Relaxed point defects in SiC (P42/mnm)

Each is one defect in a periodic cell, named by the atoms that it adds and removes. Nearby atoms may have rearranged, and its site needn't be the most stable one. Unless it was free, the lattice is the bulk crystal's, which may come from another functional.

One C vacancy (C31Si32, charge -4), loosely relaxed in r2SCAN:
63
Lattice="5.2887 5.2887 -6.1533 5.2887 -5.2887 -6.1533 -5.2887 5.2887 -6.1533" pbc="T T T"
Si 4.363 4.35 -15.366
C 4.309 6.263 -15.385
C 1.657 1.645 -13.851
Si 3.525 1.765 -13.858
C 1.674 6.989 -13.861
Si 3.555 7.012 -13.852
C 6.938 1.664 -13.842
C 3.663 3.625 -13.847
Si 1.717 8.858 -13.85
Si 1.552 3.736 -13.505
Si 0.934 0.946 -12.309
Si 6.197 0.93 -12.308
C 4.292 0.99 -12.308
C 9.587 0.972 -12.308
Si 4.351 4.352 -12.308
Si 1.011 5.949 -12.308
Si 1.556 3.733 -11.108
C 1.656 1.648 -10.766
C 6.938 1.664 -10.774
Si 3.525 1.764 -10.758
C 3.661 3.626 -10.769
C 1.673 6.988 -10.755
Si 3.554 7.012 -10.765
Si 1.717 8.858 -10.768
Si 4.363 4.35 -9.25
C 0.983 -0.966 -9.233
C 6.28 -0.98 -9.227
Si 4.381 -0.929 -9.215
Si 0.937 0.936 -9.248
Si 6.216 0.913 -9.215
C 4.298 0.985 -9.229
C 0.991 4.308 -9.234
Si -0.908 4.359 -9.247
Si 0.928 6.201 -9.247
C -0.99 6.273 -9.233
C 4.309 6.264 -9.231
Si 3.565 -3.555 -7.698
Si 1.724 -1.711 -7.695
C 3.601 -1.679 -7.704
C 1.661 1.671 -7.692
Si 3.59 1.699 -7.666
C -1.653 3.634 -7.688
Si 1.718 3.576 -7.72
C 3.631 3.621 -7.694
C 0.991 -0.965 -6.154
Si 4.627 -1.004 -6.156
Si 0.931 0.927 -6.154
C -0.978 0.985 -6.155
C 4.319 0.96 -6.154
C -4.312 4.313 -6.155
C 0.989 4.31 -6.155
Si -0.923 4.378 -6.155
Si 4.37 4.358 -6.155
Si 3.565 -3.556 -4.611
Si 1.725 -1.711 -4.614
C 3.602 -1.679 -4.605
C 1.661 1.671 -4.617
Si 3.59 1.699 -4.643
C -1.653 3.634 -4.621
Si 1.719 3.577 -4.588
C 3.631 3.621 -4.616
C 0.982 -0.966 -3.077
Si 0.938 0.936 -3.062

One C vacancy (C31Si32, charge +2), loosely relaxed in r2SCAN:
63
Lattice="5.2887 5.2887 -6.1533 5.2887 -5.2887 -6.1533 -5.2887 5.2887 -6.1533" pbc="T T T"
Si 4.356 4.369 -15.388
C 4.308 6.267 -15.384
Si 1.743 3.543 -13.885
C 1.676 6.936 -13.851
C 1.659 1.663 -13.836
Si 3.578 1.714 -13.831
C 6.959 1.671 -13.847
Si 8.863 1.703 -13.845
C 3.624 3.629 -13.835
Si 6.99 3.563 -13.844
Si 0.916 0.917 -12.307
Si 6.221 0.932 -12.308
C 4.313 0.976 -12.308
C 9.593 0.971 -12.309
Si 4.376 4.374 -12.309
Si 0.89 6.423 -12.308
C 0.979 9.592 -12.308
C 1.66 1.664 -10.78
Si 3.578 1.715 -10.784
C 6.959 1.671 -10.769
Si 8.863 1.703 -10.771
C 3.626 3.63 -10.781
Si 6.99 3.563 -10.772
C 1.677 6.936 -10.765
Si 1.745 3.544 -10.731
C 0.984 -0.981 -9.224
C 6.261 -0.965 -9.22
Si 4.358 -0.921 -9.242
Si 0.922 0.927 -9.225
Si 6.213 0.934 -9.244
C 4.309 0.979 -9.243
C 0.972 4.324 -9.243
Si -0.931 4.368 -9.219
Si 4.357 4.368 -9.228
Si 0.925 6.223 -9.219
C -0.979 6.268 -9.219
C 4.31 6.266 -9.232
C 3.648 -1.673 -7.696
Si -1.698 1.717 -7.69
C 1.673 1.663 -7.694
Si 3.568 1.721 -7.726
Si -3.559 3.595 -7.692
C -1.663 3.618 -7.694
Si 1.727 3.564 -7.689
C 3.631 3.615 -7.692
C 0.989 -0.975 -6.155
Si 4.193 -0.896 -6.154
Si 0.931 0.934 -6.155
C -0.971 0.982 -6.153
C 4.331 0.96 -6.155
C 0.979 4.316 -6.155
Si -0.928 4.361 -6.155
Si 4.356 4.361 -6.155
C 3.649 -1.673 -4.612
Si -1.697 1.718 -4.618
C 1.674 1.663 -4.616
Si 3.569 1.721 -4.584
Si -3.558 3.595 -4.616
C -1.663 3.619 -4.616
Si 1.727 3.564 -4.621
C 3.631 3.615 -4.616
C 0.985 -0.98 -3.085
Si 0.923 0.926 -3.085

One C vacancy (C31Si32, charge -2), loosely relaxed in r2SCAN:
63
Lattice="5.2887 5.2887 -6.1533 5.2887 -5.2887 -6.1533 -5.2887 5.2887 -6.1533" pbc="T T T"
C 6.222 4.284 -15.399
Si 4.317 4.357 -15.343
C 6.927 1.641 -13.868
Si 8.835 1.715 -13.863
Si 6.956 3.552 -13.869
C 1.678 7.061 -13.931
C 1.617 1.717 -13.783
Si 3.499 1.793 -13.829
C 3.606 3.661 -13.787
Si 1.446 3.852 -13.26
Si 1.028 6.159 -12.44
Si 0.925 0.92 -12.293
Si 6.201 0.923 -12.325
C 4.301 0.98 -12.317
C 9.581 0.97 -12.312
Si 4.379 4.361 -12.296
C 0.974 9.593 -12.318
Si 1.805 3.491 -10.896
Si 3.596 1.692 -10.754
C 6.942 1.681 -10.794
Si 8.856 1.719 -10.776
C 1.667 6.944 -10.81
Si 3.567 7.007 -10.777
Si 1.702 8.849 -10.786
C 1.706 1.579 -10.74
C 3.727 3.578 -10.74
C 1.003 4.298 -9.316
Si -0.911 4.365 -9.27
Si 0.919 6.206 -9.275
C 6.254 -0.952 -9.159
Si 4.367 -0.93 -9.241
Si 0.935 0.892 -9.228
Si 6.216 0.928 -9.247
C -0.978 0.981 -9.236
C 4.307 0.974 -9.219
Si 4.405 4.355 -9.224
C -0.997 6.276 -9.217
C 4.301 6.262 -9.236
C 3.529 -1.686 -7.767
Si -1.718 1.738 -7.712
C 1.67 1.658 -7.69
Si 3.592 1.693 -7.678
Si -3.546 3.622 -7.719
C -1.629 3.641 -7.71
Si 1.729 3.565 -7.724
C 3.642 3.61 -7.69
Si 4.419 -1.027 -6.276
C 1 -0.96 -6.162
C 4.36 0.922 -6.158
C -0.978 0.989 -6.16
C 0.993 4.306 -6.152
Si -0.918 4.373 -6.168
Si 0.93 0.937 -6.145
Si 4.36 4.358 -6.146
Si 1.739 -1.694 -4.629
C 3.644 -1.679 -4.648
C 1.664 1.678 -4.607
Si 3.589 1.699 -4.627
C -1.669 3.625 -4.638
C 3.626 3.617 -4.604
Si 1.718 3.58 -4.546
C 1.023 -0.917 -3.085
Si 0.93 0.993 -3.033

One C vacancy (C31Si32, charge -3, atomic moments summing to 0.4 μB), loosely relaxed in r2SCAN:
63
Lattice="5.2887 5.2887 -6.1533 5.2887 -5.2887 -6.1533 -5.2887 5.2887 -6.1533" pbc="T T T"
C 6.251 4.306 -15.397
Si 4.343 4.353 -15.355
C 4.309 6.267 -15.387
C 6.932 1.655 -13.856
Si 8.845 1.729 -13.857
Si 6.984 3.568 -13.859
C 1.67 7.024 -13.892
C 1.639 1.673 -13.82
Si 3.51 1.781 -13.845
C 3.647 3.641 -13.82
Si 1.488 3.809 -13.365
Si 1.017 6.049 -12.375
Si 0.929 0.932 -12.306
Si 6.199 0.928 -12.317
C 4.296 0.985 -12.312
C 9.584 0.971 -12.311
Si 4.365 4.357 -12.306
C 0.975 9.596 -12.312
Si 1.698 3.593 -10.978
C 1.678 1.621 -10.755
Si 3.56 1.729 -10.758
C 6.941 1.673 -10.785
C 3.682 3.606 -10.756
C 1.671 6.962 -10.785
Si 3.562 7.01 -10.772
Si 1.711 8.851 -10.779
C 0.999 4.3 -9.268
Si -0.91 4.362 -9.258
Si 0.923 6.204 -9.262
C 6.265 -0.963 -9.197
Si 4.374 -0.929 -9.229
Si 0.935 0.916 -9.238
Si 6.215 0.921 -9.233
C 4.301 0.981 -9.227
Si 4.382 4.354 -9.238
C -0.993 6.273 -9.226
C 4.305 6.265 -9.233
C 3.565 -1.676 -7.73
Si -1.73 1.73 -7.705
C 1.665 1.664 -7.69
Si 3.59 1.697 -7.675
Si -3.561 3.595 -7.709
C -1.643 3.637 -7.7
Si 1.725 3.569 -7.718
C 3.636 3.616 -7.692
C 0.996 -0.962 -6.156
Si 4.527 -1.014 -6.215
C 4.34 0.942 -6.16
C -0.979 0.987 -6.159
C 0.991 4.308 -6.154
Si -0.921 4.376 -6.162
Si 0.93 0.932 -6.15
Si 4.365 4.358 -6.15
Si 3.566 -3.564 -4.618
Si 1.734 -1.704 -4.623
C 3.626 -1.681 -4.628
C 1.664 1.674 -4.612
Si 3.591 1.698 -4.636
C -1.661 3.629 -4.63
Si 1.717 3.579 -4.565
C 3.629 3.618 -4.61
C 0.999 -0.946 -3.084
Si 0.935 0.962 -3.047

One C vacancy (C31Si32, charge -1, atomic moments summing to 0.5 μB), loosely relaxed in r2SCAN:
63
Lattice="5.2887 5.2887 -6.1533 5.2887 -5.2887 -6.1533 -5.2887 5.2887 -6.1533" pbc="T T T"
C 6.242 4.273 -15.39
Si 4.335 4.357 -15.359
C 1.686 7.074 -13.952
C 6.938 1.648 -13.872
Si 8.843 1.709 -13.856
Si 6.979 3.554 -13.851
C 1.619 1.761 -13.791
Si 3.517 1.778 -13.831
C 3.593 3.665 -13.802
Si 1.6 3.859 -13.543
Si 1.073 6.145 -12.48
Si 0.916 0.936 -12.298
Si 6.203 0.928 -12.33
C 4.299 0.986 -12.315
C 9.58 0.974 -12.305
Si 4.359 4.374 -12.291
Si 3.575 1.709 -10.764
C 6.936 1.684 -10.802
Si 8.847 1.716 -10.764
Si 1.687 3.493 -10.829
C 3.641 3.607 -10.757
C 1.678 6.914 -10.826
Si 1.703 8.837 -10.792
C 1.685 1.592 -10.744
Si 6.213 0.952 -9.264
C 0.975 4.296 -9.261
Si 0.924 6.203 -9.271
Si 4.364 -0.93 -9.226
C 6.268 -0.945 -9.187
Si 0.938 0.889 -9.22
C -0.971 0.975 -9.233
C 4.308 0.974 -9.236
Si -0.933 4.369 -9.233
Si 4.368 4.362 -9.227
C -0.991 6.277 -9.212
C 4.301 6.267 -9.234
C 3.582 -1.691 -7.718
C 1.685 1.645 -7.684
Si -1.709 1.749 -7.714
Si 3.609 1.675 -7.68
Si -3.557 3.631 -7.717
C -1.645 3.649 -7.686
Si 1.726 3.553 -7.701
C 3.637 3.599 -7.682
Si 4.411 -1.054 -6.17
C 0.979 -0.968 -6.157
C 4.409 0.882 -6.159
C -0.977 0.995 -6.162
C -4.313 4.319 -6.164
Si 0.932 0.932 -6.147
C 0.986 4.309 -6.146
Si -0.925 4.373 -6.149
Si 4.362 4.359 -6.148
Si 1.71 -1.696 -4.617
C 3.602 -1.682 -4.596
Si -1.715 1.717 -4.621
C 1.681 1.674 -4.615
Si 3.614 1.686 -4.629
C -1.67 3.622 -4.616
Si 1.731 3.574 -4.576
C 3.637 3.607 -4.61
C 0.992 -0.914 -3.084
Si 0.925 0.993 -3.048

One Si vacancy (C32Si31, charge -4), relaxed in r2SCAN:
63
Lattice="5.2887 5.2887 -6.1533 5.2887 -5.2887 -6.1533 -5.2887 5.2887 -6.1533" pbc="T T T"
Si 4.372 4.371 -15.386
C 1.746 1.753 -13.998
Si 3.525 1.731 -13.858
C 6.911 1.703 -13.872
Si 1.732 3.529 -13.859
C 1.694 6.925 -13.872
Si 8.852 1.687 -13.809
C 3.664 3.659 -13.831
Si 1.689 8.857 -13.81
Si 6.233 0.943 -12.308
C 9.318 0.897 -12.308
C 4.324 0.994 -12.308
C 0.998 4.332 -12.308
Si 4.384 4.381 -12.308
Si 0.937 6.242 -12.308
C 0.907 9.335 -12.308
Si 3.524 1.731 -10.757
Si 8.852 1.687 -10.806
Si 1.732 3.529 -10.758
C 3.664 3.658 -10.784
Si 1.689 8.857 -10.805
C 6.911 1.703 -10.744
C 1.693 6.925 -10.744
C 1.745 1.753 -10.619
Si 0.947 0.952 -9.279
C 0.991 -0.967 -9.237
C 6.267 -0.961 -9.245
Si 4.367 -0.924 -9.232
Si 6.21 0.926 -9.231
C -0.979 0.984 -9.238
C 4.317 0.974 -9.217
C 0.978 4.327 -9.219
Si -0.922 4.365 -9.232
Si 4.372 4.371 -9.23
Si 0.921 6.215 -9.231
C -0.972 6.262 -9.245
Si 1.717 -1.709 -7.707
C 3.628 -1.671 -7.693
Si -1.715 1.717 -7.706
C 1.65 1.66 -7.674
Si 3.565 1.729 -7.698
C -1.663 3.623 -7.692
Si 1.73 3.571 -7.699
C 3.626 3.62 -7.702
C 1.003 -0.961 -6.155
Si 4.395 -0.941 -6.155
Si 0.93 0.937 -6.155
C -0.972 0.997 -6.155
C 4.309 0.978 -6.155
C 0.984 4.319 -6.155
Si -0.938 4.393 -6.155
Si 4.436 4.434 -6.154
Si 1.717 -1.709 -4.602
C 3.628 -1.671 -4.617
Si -1.715 1.716 -4.603
C 1.649 1.66 -4.635
Si 3.565 1.728 -4.611
C -1.663 3.622 -4.617
Si 1.729 3.57 -4.611
C 3.625 3.62 -4.606
C 0.991 -0.968 -3.072
C -0.979 0.984 -3.07
Si 0.947 0.952 -3.03

One Si vacancy (C32Si31, charge -3, atomic moments summing to 0.5 μB), relaxed in r2SCAN:
63
Lattice="5.2887 5.2887 -6.1533 5.2887 -5.2887 -6.1533 -5.2887 5.2887 -6.1533" pbc="T T T"
Si 4.368 4.367 -15.394
C 1.744 1.75 -13.967
C 6.908 1.703 -13.87
C 1.694 6.92 -13.871
Si 3.563 1.729 -13.846
Si 8.844 1.688 -13.808
Si 1.73 3.566 -13.844
C 3.656 3.651 -13.834
Si 1.69 8.85 -13.808
Si 6.243 0.939 -12.308
C 9.331 0.905 -12.308
C 4.326 0.988 -12.306
C 0.992 4.336 -12.307
Si 4.384 4.382 -12.308
Si 0.933 6.252 -12.308
C 0.913 9.35 -12.309
Si 3.559 1.729 -10.768
Si 8.844 1.688 -10.807
Si 1.73 3.564 -10.769
C 3.656 3.651 -10.782
Si 1.69 8.852 -10.809
C 6.907 1.702 -10.745
C 1.742 1.75 -10.65
C 1.694 6.922 -10.745
Si 0.928 0.932 -9.283
C 0.987 -0.971 -9.241
C 6.267 -0.966 -9.239
Si 4.362 -0.929 -9.231
Si 6.212 0.927 -9.231
C -0.981 0.981 -9.242
C 4.314 0.973 -9.22
C 0.978 4.325 -9.223
Si -0.927 4.359 -9.232
Si 4.367 4.366 -9.223
Si 0.923 6.218 -9.232
C -0.975 6.261 -9.242
Si 1.717 -1.708 -7.707
C 3.625 -1.67 -7.692
Si -1.713 1.716 -7.706
C 1.659 1.669 -7.692
Si 3.574 1.731 -7.695
C -1.662 3.619 -7.693
Si 1.731 3.579 -7.695
C 3.626 3.62 -7.699
C 0.999 -0.959 -6.155
Si 4.381 -0.94 -6.155
Si 0.933 0.939 -6.154
C -0.969 0.995 -6.155
C 4.308 0.975 -6.155
C 0.98 4.319 -6.155
Si -0.939 4.381 -6.155
Si 4.437 4.436 -6.155
Si 1.716 -1.709 -4.604
C 3.624 -1.671 -4.617
Si -1.713 1.716 -4.603
C 1.659 1.67 -4.615
Si 3.575 1.732 -4.614
C -1.663 3.619 -4.616
Si 1.732 3.58 -4.614
C 3.626 3.621 -4.61
C 0.986 -0.972 -3.069
C -0.982 0.981 -3.067
Si 0.927 0.93 -3.027

One interstitial C atom (C33Si32, charge +2), loosely relaxed in r2SCAN:
65
Lattice="5.2887 5.2887 -6.1533 5.2887 -5.2887 -6.1533 -5.2887 5.2887 -6.1533" pbc="T T T"
C 6.25 4.314 -15.37
Si 4.361 4.362 -15.396
C 4.286 6.264 -15.369
Si 1.816 3.48 -14.009
C 3.666 3.577 -13.85
C 1.647 7.016 -13.865
C 1.677 1.63 -13.838
Si 3.601 1.666 -13.829
C 6.926 1.652 -13.832
Si 8.829 1.706 -13.833
Si 6.947 3.549 -13.841
Si 0.905 0.922 -12.291
Si 6.208 0.911 -12.295
C 4.307 0.956 -12.292
C 9.583 0.986 -12.291
C 0.629 3.763 -12.25
C 6.248 4.304 -12.293
Si 4.348 4.363 -12.294
C 1.55 4.663 -12.334
C 4.278 6.258 -12.293
Si 0.916 6.474 -12.299
Si 3.601 1.667 -10.756
C 6.922 1.655 -10.757
Si 8.827 1.707 -10.751
C 1.682 1.609 -10.739
C 3.645 3.583 -10.743
Si 6.942 3.552 -10.742
C 1.649 7.006 -10.728
Si 1.793 3.458 -10.576
C 6.261 -0.976 -9.22
Si 4.344 -0.934 -9.215
Si 0.903 0.912 -9.189
Si 6.2 0.935 -9.218
C 4.305 0.959 -9.21
C 0.964 4.306 -9.212
C 6.244 4.32 -9.215
Si -0.95 4.355 -9.214
Si 4.353 4.365 -9.193
C -0.986 6.247 -9.223
Si 0.911 6.218 -9.218
C 4.284 6.266 -9.217
C 3.561 -1.676 -7.706
Si -1.727 1.729 -7.68
C 1.652 1.661 -7.67
Si 3.558 1.708 -7.687
Si -3.567 3.623 -7.689
C -1.665 3.626 -7.675
Si 1.708 3.563 -7.654
C 3.613 3.61 -7.671
Si 4.092 -0.941 -6.133
Si 0.903 0.923 -6.139
C 4.324 0.939 -6.14
C -4.315 4.318 -6.139
Si -0.926 4.349 -6.139
C 0.973 4.306 -6.139
Si 4.348 4.365 -6.14
C 3.548 -1.675 -4.564
Si -1.726 1.728 -4.6
C 1.652 1.662 -4.607
Si 3.558 1.709 -4.592
Si -3.563 3.618 -4.591
C -1.661 3.625 -4.602
Si 1.711 3.564 -4.625
C 3.617 3.611 -4.609
Si 0.901 0.92 -3.084

One interstitial C atom (C33Si32, charge +4), loosely relaxed in r2SCAN:
65
Lattice="5.2887 5.2887 -6.1533 5.2887 -5.2887 -6.1533 -5.2887 5.2887 -6.1533" pbc="T T T"
C 6.243 4.315 -15.408
Si 4.364 4.367 -15.41
Si 6.973 3.502 -13.962
Si 1.767 3.513 -13.89
Si 3.572 6.993 -13.852
C 1.687 1.658 -13.836
Si 3.597 1.676 -13.838
C 6.942 1.655 -13.833
Si 8.856 1.713 -13.837
C 3.675 3.605 -13.838
C 1.655 6.936 -13.805
Si 0.957 0.915 -12.296
Si 6.218 0.908 -12.316
C 4.327 0.951 -12.312
C 9.611 0.961 -12.318
Si 4.235 4.424 -12.32
Si 0.824 6.264 -12.29
C 1.04 4.253 -12.232
C -0.051 3.769 -11.656
C -1.142 3.553 -10.912
Si 3.614 1.638 -10.773
Si 8.877 1.642 -10.791
C 6.966 1.709 -10.755
C 3.766 3.59 -10.762
C 1.652 6.941 -10.783
C 1.713 1.65 -10.741
Si 6.584 3.481 -10.728
Si 1.881 3.492 -10.588
C 6.294 -0.966 -9.192
Si 4.377 -0.929 -9.246
Si 0.936 0.926 -9.212
Si 6.228 0.918 -9.188
C -0.987 0.986 -9.236
C 4.338 0.972 -9.225
C 1.089 4.337 -9.167
Si -0.796 4.379 -9.154
Si 4.369 4.407 -9.174
C -0.96 6.245 -9.244
Si 0.961 6.225 -9.229
C 3.573 -1.677 -7.774
C 1.663 1.693 -7.69
Si 3.571 1.763 -7.731
Si -3.546 3.568 -7.668
C -1.64 3.594 -7.721
C 3.661 3.629 -7.678
Si 1.763 3.592 -7.627
Si 3.375 -0.691 -6.273
C -0.953 0.964 -6.157
C 4.199 0.979 -6.161
C -4.281 4.316 -6.151
Si -0.909 4.34 -6.154
C 1.371 -0.879 -6.138
Si 0.94 1.016 -6.139
C 0.997 4.319 -6.118
Si 4.39 4.351 -6.146
Si -1.718 1.717 -4.613
C 1.651 1.7 -4.588
Si 3.552 1.752 -4.587
Si -3.56 3.575 -4.627
C -1.65 3.606 -4.628
Si 1.728 3.588 -4.593
C 3.628 3.632 -4.613
C -0.987 0.988 -3.072
Si 0.922 0.96 -3.072
C 1.008 -0.95 -3.046

One interstitial C atom (C33Si32, charge -2), loosely relaxed in r2SCAN:
65
Lattice="5.2887 5.2887 -6.1533 5.2887 -5.2887 -6.1533 -5.2887 5.2887 -6.1533" pbc="T T T"
C 6.14 4.328 -15.358
Si 4.275 4.389 -15.369
C 4.246 6.295 -15.388
C 6.96 1.713 -13.884
C 1.658 1.68 -13.843
Si 3.593 1.738 -13.837
Si 1.76 3.599 -13.811
C 3.625 3.626 -13.825
C 1.657 7 -13.842
C 4.405 1.03 -12.374
C 0.778 9.614 -12.407
Si 0.844 0.928 -12.334
Si 6.245 0.968 -12.339
C 9.517 1.007 -12.316
C 0.986 4.344 -12.295
Si 4.353 4.341 -12.282
Si 0.937 6.257 -12.307
C 4.3 6.259 -12.33
C 3.021 -0.778 -11.012
Si 3.394 1.08 -10.801
C 1.58 1.668 -10.789
C 6.949 1.706 -10.778
Si 1.785 3.562 -10.777
C 3.613 3.673 -10.777
C 1.692 7.065 -10.787
Si 1.485 8.974 -10.827
C 0.978 4.345 -9.264
Si 4.345 4.339 -9.271
C -0.983 6.3 -9.251
Si 0.938 6.261 -9.26
C 6.421 -0.907 -9.175
Si 0.856 0.934 -9.239
C 4.357 0.929 -9.193
Si 6.239 0.968 -9.229
Si -0.924 4.389 -9.236
C 4.31 6.247 -9.209
Si 4.529 -0.961 -9.147
Si 3.555 -3.547 -7.714
Si 1.703 -1.684 -7.728
C 3.632 -1.652 -7.682
Si -1.736 1.747 -7.683
C 1.64 1.677 -7.717
Si 3.568 1.718 -7.725
Si -3.598 3.607 -7.694
C -1.672 3.641 -7.701
Si 1.715 3.598 -7.732
C 3.589 3.607 -7.747
C 0.99 -0.958 -6.169
Si 0.905 0.941 -6.172
C 4.304 1.006 -6.156
Si -0.931 4.4 -6.163
C 1.067 4.38 -6.212
Si 4.234 4.388 -6.211
Si 4.369 -0.902 -6.146
Si 3.54 -3.533 -4.62
Si 1.711 -1.692 -4.631
C 3.624 -1.636 -4.617
Si -1.653 1.732 -4.605
C 1.639 1.692 -4.628
Si 3.549 1.752 -4.628
Si 1.674 3.607 -4.631
C 3.59 3.645 -4.629
C -1.113 3.481 -4.528
C 0.984 -0.961 -3.1
Si 0.913 0.938 -3.081

One interstitial C atom (C33Si32, charge -4), relaxed in r2SCAN:
65
Lattice="5.2887 5.2887 -6.1533 5.2887 -5.2887 -6.1533 -5.2887 5.2887 -6.1533" pbc="T T T"
Si 4.365 4.373 -15.4
C 4.275 6.261 -15.363
C 7.026 1.692 -13.889
Si 3.623 1.765 -13.865
C 3.621 3.657 -13.871
C 1.671 6.921 -13.871
Si 1.668 8.813 -13.865
C 1.698 1.665 -13.844
Si 1.731 3.569 -13.831
Si 3.56 7.008 -13.833
C 4.52 1.219 -12.409
C 0.768 9.36 -12.412
C 9.594 0.933 -12.301
Si 6.283 0.958 -12.347
Si 4.356 4.317 -12.302
C 0.989 4.356 -12.308
C 4.301 6.22 -12.31
Si 0.935 6.26 -12.303
Si 1.15 0.764 -12.226
C 2.647 -0.007 -11.532
Si 3.414 1.498 -10.847
C 6.994 1.661 -10.765
Si 7.024 3.547 -10.783
C 3.586 3.613 -10.777
C 1.705 6.969 -10.778
C 1.421 1.88 -10.674
Si 1.687 3.639 -10.732
Si 3.607 6.936 -10.732
C 6.268 4.276 -9.265
C -0.977 6.301 -9.265
Si 4.411 -0.981 -9.215
C 6.306 -0.971 -9.208
C 0.985 -0.946 -9.232
C 4.305 0.943 -9.232
Si 6.214 0.915 -9.245
Si 0.881 0.977 -9.216
Si 4.344 4.308 -9.249
Si -0.932 4.388 -9.204
C 0.956 4.389 -9.193
C 4.335 6.187 -9.191
Si 0.946 6.268 -9.249
Si 3.623 -3.595 -7.675
Si 1.746 -1.711 -7.722
C 3.665 -1.676 -7.66
C 1.626 1.674 -7.661
Si 3.545 1.71 -7.721
C -1.695 3.623 -7.691
Si 1.667 3.594 -7.676
C 3.551 3.595 -7.736
C 0.994 -0.995 -6.162
C 4.297 0.994 -6.162
Si 4.293 4.332 -6.194
Si 4.39 -0.914 -6.142
Si 0.9 0.912 -6.143
C 0.982 4.355 -6.148
Si -1.144 4.517 -6.071
Si -3.416 3.781 -4.694
Si 3.612 -3.581 -4.622
C 3.645 -1.658 -4.611
C 1.645 1.657 -4.612
Si 3.554 1.741 -4.629
Si 1.675 3.58 -4.621
C 3.583 3.627 -4.613
C -1.406 3.402 -4.519
Si 0.933 0.901 -3.051

One interstitial C atom (C33Si32, charge +1, atomic moments summing to 0.6 μB), loosely relaxed in r2SCAN:
65
Lattice="5.2887 5.2887 -6.1533 5.2887 -5.2887 -6.1533 -5.2887 5.2887 -6.1533" pbc="T T T"
C 6.253 4.312 -15.367
Si 4.366 4.356 -15.393
C 4.288 6.264 -15.369
Si 1.82 3.503 -13.939
C 3.685 3.566 -13.86
C 1.647 7.038 -13.873
C 1.688 1.631 -13.842
C 6.923 1.644 -13.834
Si 3.603 1.669 -13.835
Si 8.827 1.713 -13.832
Si 6.946 3.546 -13.842
Si 0.912 0.939 -12.288
Si 6.204 0.906 -12.296
C 4.31 0.954 -12.292
C 9.583 0.989 -12.29
C 6.243 4.3 -12.292
Si 4.334 4.356 -12.297
C 1.526 4.694 -12.347
C 4.278 6.259 -12.295
Si 0.924 6.444 -12.309
C 0.577 3.749 -12.239
C 6.918 1.649 -10.76
Si 3.556 7.018 -10.755
C 1.697 1.592 -10.727
Si 3.599 1.666 -10.75
Si 8.824 1.713 -10.75
C 3.645 3.575 -10.742
Si 6.937 3.551 -10.738
C 1.648 7.018 -10.732
Si 1.772 3.455 -10.647
C 6.274 -0.981 -9.202
Si 4.353 -0.935 -9.204
Si 0.912 0.904 -9.192
Si 6.205 0.932 -9.212
C 4.311 0.959 -9.204
C 0.971 4.294 -9.23
C 6.238 4.325 -9.218
Si -0.946 4.353 -9.219
Si 4.348 4.362 -9.201
C -0.981 6.243 -9.228
Si 0.915 6.211 -9.229
C 4.282 6.269 -9.217
C 3.549 -1.672 -7.705
Si -1.733 1.733 -7.681
C 1.652 1.656 -7.67
Si 3.559 1.709 -7.683
Si -3.567 3.628 -7.693
C -1.659 3.633 -7.672
Si 1.709 3.558 -7.666
C 3.614 3.614 -7.672
Si 4.111 -0.944 -6.122
Si 0.902 0.918 -6.137
C 4.316 0.948 -6.139
C -4.311 4.325 -6.141
C 0.978 4.3 -6.139
Si -0.921 4.352 -6.136
Si 4.355 4.369 -6.141
C 3.526 -1.671 -4.553
C 1.651 1.662 -4.605
Si 3.56 1.709 -4.595
Si -3.561 3.619 -4.592
C -1.654 3.629 -4.598
Si 1.715 3.563 -4.613
C 3.621 3.612 -4.61
Si 0.905 0.922 -3.078

One interstitial C atom (C33Si32, charge +3, atomic moments summing to 0.5 μB), loosely relaxed in r2SCAN:
65
Lattice="5.2887 5.2887 -6.1533 5.2887 -5.2887 -6.1533 -5.2887 5.2887 -6.1533" pbc="T T T"
C 6.249 4.316 -15.417
Si 4.367 4.363 -15.399
C 4.304 6.261 -15.38
Si 6.958 3.51 -13.956
Si 1.781 3.53 -13.859
C 1.687 1.666 -13.834
Si 3.599 1.683 -13.836
C 6.94 1.656 -13.841
Si 8.852 1.712 -13.83
C 3.678 3.605 -13.836
C 1.653 6.955 -13.815
Si 3.569 6.992 -13.845
Si 0.956 0.925 -12.294
Si 6.222 0.91 -12.318
C 4.331 0.951 -12.308
C 9.608 0.957 -12.31
Si 4.347 4.403 -12.32
Si 0.842 6.234 -12.305
C 1.043 4.287 -12.234
C -0.048 3.715 -11.642
Si 3.623 1.655 -10.767
C 6.969 1.707 -10.758
Si 8.886 1.657 -10.775
C 3.774 3.588 -10.76
C 1.649 6.948 -10.789
Si 3.568 7.004 -10.767
C 1.725 1.65 -10.746
Si 6.636 3.497 -10.742
Si 1.871 3.507 -10.646
C 6.293 -0.967 -9.182
Si 4.372 -0.927 -9.229
Si 0.937 0.93 -9.219
Si 6.228 0.924 -9.19
C 4.336 0.969 -9.218
C 1.083 4.333 -9.187
Si -0.809 4.371 -9.174
Si 4.377 4.396 -9.185
C -0.962 6.243 -9.242
Si 0.957 6.22 -9.238
C 3.556 -1.673 -7.747
C 1.662 1.697 -7.694
Si 3.567 1.755 -7.723
Si -3.543 3.575 -7.678
C -1.635 3.596 -7.718
C 3.663 3.625 -7.679
Si 1.76 3.597 -7.646
C 1.197 -0.904 -6.175
Si 3.426 -0.713 -6.214
C -0.964 0.973 -6.152
C 4.202 0.975 -6.155
C -4.279 4.321 -6.159
Si -0.907 4.341 -6.153
Si 0.923 1.023 -6.147
C 1.002 4.318 -6.121
Si 4.392 4.351 -6.147
C 4.081 -1.747 -4.747
C 1.653 1.697 -4.594
Si 3.555 1.749 -4.586
Si -3.559 3.577 -4.634
C -1.648 3.609 -4.619
Si 1.729 3.588 -4.589
C 3.631 3.631 -4.61
C 1.018 -0.939 -3.053
C -0.987 0.988 -3.067
Si 0.923 0.966 -3.069
